Relaxed structures: Fm-3m RbI(100) on Pnma Ca2GeO4(100)

4 cells of RbI(100) on 3 of Ca2GeO4(100), with [011] along [001]; the film is strained by +1.2% and −1.8% in the plane and +0.3% along its normal. The learned potential PET-MAD placed the film on the substrate, for up to three pairs of terminations. DFT then relaxed up to 6 Å on each side of the interface, with the rest of the substrate held and the rest of the film rigid, and the same atoms of each slab alone.

The interface (48 Ca, 24 Ge, 20 I, 96 O and 20 Rb atoms), relaxed in r2SCAN+rVV10:
208
Lattice="5.2371 0 0 0 20.3076 0 0 0 51.84" pbc="T T F"
Ca 2.791 1.692 6.564
Ca 2.791 8.462 6.564
Ca 2.791 15.231 6.564
O 3.718 3.599 6.946
O 3.717 6.556 6.949
O 3.718 10.368 6.946
O 3.717 13.325 6.949
O 3.718 17.137 6.946
O 3.717 20.094 6.949
Ge 3.054 5.076 7.654
Ge 3.054 11.845 7.654
Ge 3.054 18.615 7.654
O 1.338 5.077 7.853
O 1.338 11.846 7.853
O 1.338 18.615 7.853
O 1.485 1.69 8.258
O 1.485 8.459 8.258
O 1.485 15.229 8.258
Ca 0.047 3.426 8.757
Ca 0.047 6.723 8.762
Ca 0.047 10.196 8.757
Ca 0.047 13.492 8.762
Ca 0.047 16.965 8.757
Ca 0.047 20.261 8.762
O 3.817 5.074 9.282
O 3.817 11.843 9.282
O 3.817 18.612 9.282
O 4.006 1.692 9.77
O 4.006 8.461 9.77
O 4.006 15.23 9.77
Ge 2.271 1.691 9.887
Ge 2.271 8.46 9.887
Ge 2.271 15.229 9.887
O 1.504 0.299 10.638
O 1.502 3.083 10.637
O 1.504 7.068 10.638
O 1.502 9.852 10.637
O 1.504 13.837 10.638
O 1.502 16.621 10.637
Ca 2.599 5.076 11.221
Ca 2.599 11.845 11.221
Ca 2.599 18.614 11.221
Ca 5.195 1.692 11.902
Ca 5.195 8.461 11.902
Ca 5.195 15.231 11.902
O 4.105 3.677 12.544
O 4.105 6.477 12.544
O 4.105 10.446 12.544
O 4.105 13.246 12.544
O 4.105 17.215 12.544
O 4.105 20.015 12.544
Ge 4.877 5.077 13.314
Ge 4.877 11.846 13.314
Ge 4.877 18.615 13.314
O 1.386 5.077 13.353
O 1.386 11.846 13.353
O 1.386 18.615 13.353
O 1.111 1.692 13.88
O 1.111 8.461 13.88
O 1.111 15.231 13.88
Ca 2.619 0 14.408
Ca 2.619 3.385 14.408
Ca 2.619 6.769 14.408
Ca 2.619 10.154 14.408
Ca 2.619 13.538 14.408
Ca 2.619 16.923 14.408
O 4.126 5.077 14.935
O 4.126 11.846 14.935
O 4.126 18.615 14.935
Ge 0.36 1.692 15.501
O 3.851 1.692 15.462
Ge 0.36 8.461 15.501
O 3.851 8.461 15.462
Ge 0.36 15.231 15.501
O 3.851 15.231 15.462
O 1.132 0.292 16.272
O 1.132 3.092 16.272
O 1.132 7.061 16.272
O 1.132 9.861 16.272
O 1.132 13.831 16.272
O 1.132 16.631 16.272
Ca 0.042 5.077 16.913
Ca 0.042 11.846 16.913
Ca 0.042 18.615 16.913
Ca 2.66 1.692 17.579
Ca 2.66 8.461 17.579
Ca 2.66 15.231 17.579
O 3.75 3.677 18.221
O 3.75 6.477 18.221
O 3.75 10.446 18.221
O 3.75 13.246 18.221
O 3.75 17.215 18.221
O 3.75 20.015 18.221
O 1.232 5.077 19.03
Ge 2.979 5.077 18.991
O 1.232 11.846 19.03
Ge 2.979 11.846 18.991
O 1.232 18.615 19.03
Ge 2.979 18.615 18.991
O 1.508 1.692 19.557
O 1.508 8.461 19.557
O 1.508 15.231 19.557
Ca 0 0 20.085
Ca 0 3.385 20.085
Ca 0 6.769 20.085
Ca 0 10.154 20.085
Ca 0 13.538 20.085
Ca 0 16.923 20.085
O 3.729 5.077 20.613
O 3.729 11.846 20.613
O 3.729 18.615 20.613
O 4.005 1.692 21.14
O 4.005 8.461 21.14
O 4.005 15.231 21.14
Ge 2.258 1.692 21.178
Ge 2.258 8.461 21.178
Ge 2.258 15.231 21.178
O 1.487 0.292 21.949
O 1.487 3.092 21.949
O 1.487 7.061 21.949
O 1.487 9.861 21.949
O 1.487 13.831 21.949
O 1.487 16.631 21.949
Ca 2.577 5.077 22.59
Ca 2.577 11.846 22.59
Ca 2.577 18.615 22.59
Ca 5.198 1.681 23.247
Ca 5.199 15.253 23.244
Ca 5.229 8.456 23.297
O 4.126 13.244 23.837
O 4.122 3.679 23.857
O 4.115 6.47 23.871
O 4.113 10.449 23.856
O 4.11 17.228 23.899
O 4.11 20.009 23.898
Ge 4.883 5.076 24.623
Ge 4.879 11.845 24.603
O 1.383 5.085 24.714
O 1.378 11.838 24.726
O 1.391 18.616 24.733
Ge 4.887 18.619 24.664
O 1.148 1.669 25.188
O 1.157 15.27 25.179
O 1.196 8.465 25.266
Ca 2.628 3.348 25.692
Ca 2.636 13.59 25.669
Ca 2.643 0.021 25.77
Ca 2.672 6.812 25.774
Ca 2.672 10.104 25.764
Ca 2.652 16.911 25.782
O 4.092 5.053 26.244
O 4.077 11.87 26.218
O 4.136 18.619 26.296
O 3.878 1.716 26.731
O 3.972 8.469 26.689
O 3.892 15.206 26.718
Ge 0.372 1.704 26.796
Ge 0.384 15.229 26.789
Ge 0.453 8.452 26.913
O 1.106 3.156 27.501
O 1.126 13.778 27.484
O 1.049 0.262 27.559
O 1.13 6.956 27.583
O 1.137 9.933 27.623
O 1.067 16.652 27.574
Ca 0.157 11.876 27.912
Ca 0.123 5.059 27.987
Ca 0.194 18.607 28.098
Rb 2.424 1.592 29.531
Rb 2.399 15.186 29.59
I 3.214 18.55 30.285
Rb 2.176 10.341 30.52
I 4.862 3.701 30.81
I 4.786 8.17 30.778
I 4.786 12.819 30.781
Rb 2.204 6.029 30.95
Rb 4.636 18.398 33.99
I 2.032 0.653 34.143
I 2.035 15.824 34.093
I 2.067 10.755 34.226
Rb 4.669 13.331 34.338
Rb 4.666 3.111 34.368
I 2.065 5.699 34.4
Rb 4.691 8.259 34.383
Rb 2.042 0.607 37.928
I 4.66 3.146 37.928
Rb 2.042 5.684 37.928
I 4.66 8.223 37.928
Rb 2.042 10.761 37.928
I 4.66 13.3 37.928
Rb 2.042 15.838 37.928
I 4.66 18.377 37.928
I 2.037 0.61 41.592
Rb 4.671 3.156 41.599
I 2.037 5.686 41.592
Rb 4.671 8.233 41.599
I 2.037 10.763 41.592
Rb 4.671 13.31 41.599
I 2.037 15.84 41.592
Rb 4.671 18.387 41.599
Rb 2.043 0.612 45.245
Rb 2.043 5.689 45.245
Rb 2.043 10.766 45.245
Rb 2.043 15.842 45.245
I 4.66 3.15 45.268
I 4.66 8.226 45.268
I 4.66 13.303 45.268
I 4.66 18.38 45.268

The strained slab of Fm-3m RbI(100) alone (20 I and 20 Rb atoms), relaxed in r2SCAN+rVV10:
40
Lattice="5.2371 0 0 0 20.3076 0 0 0 28" pbc="T T F"
Rb 2.035 0.62 6.701
I 4.655 3.159 6.668
Rb 2.032 5.696 6.699
I 4.649 8.231 6.663
Rb 2.031 10.78 6.696
I 4.659 13.325 6.66
Rb 2.05 15.858 6.71
I 4.655 18.397 6.657
I 2.033 0.613 10.345
Rb 4.647 3.151 10.345
I 2.037 5.69 10.346
Rb 4.657 8.224 10.338
I 2.036 10.763 10.349
Rb 4.653 13.298 10.332
Rb 4.65 18.381 10.333
I 2.033 15.845 10.35
Rb 2.04 0.601 14.004
I 4.658 3.139 14.004
Rb 2.04 5.678 14.004
I 4.658 8.216 14.004
Rb 2.04 10.755 14.004
I 4.658 13.293 14.004
Rb 2.04 15.832 14.004
I 4.658 18.37 14.004
I 2.035 0.603 17.667
Rb 4.669 3.15 17.675
I 2.035 5.68 17.667
Rb 4.669 8.226 17.675
I 2.035 10.757 17.667
Rb 4.669 13.303 17.675
I 2.035 15.834 17.667
Rb 4.669 18.38 17.675
Rb 2.041 0.606 21.32
I 4.658 3.143 21.343
Rb 2.041 5.683 21.32
I 4.658 8.22 21.343
Rb 2.041 10.759 21.32
I 4.658 13.297 21.343
Rb 2.041 15.836 21.32
I 4.658 18.374 21.343
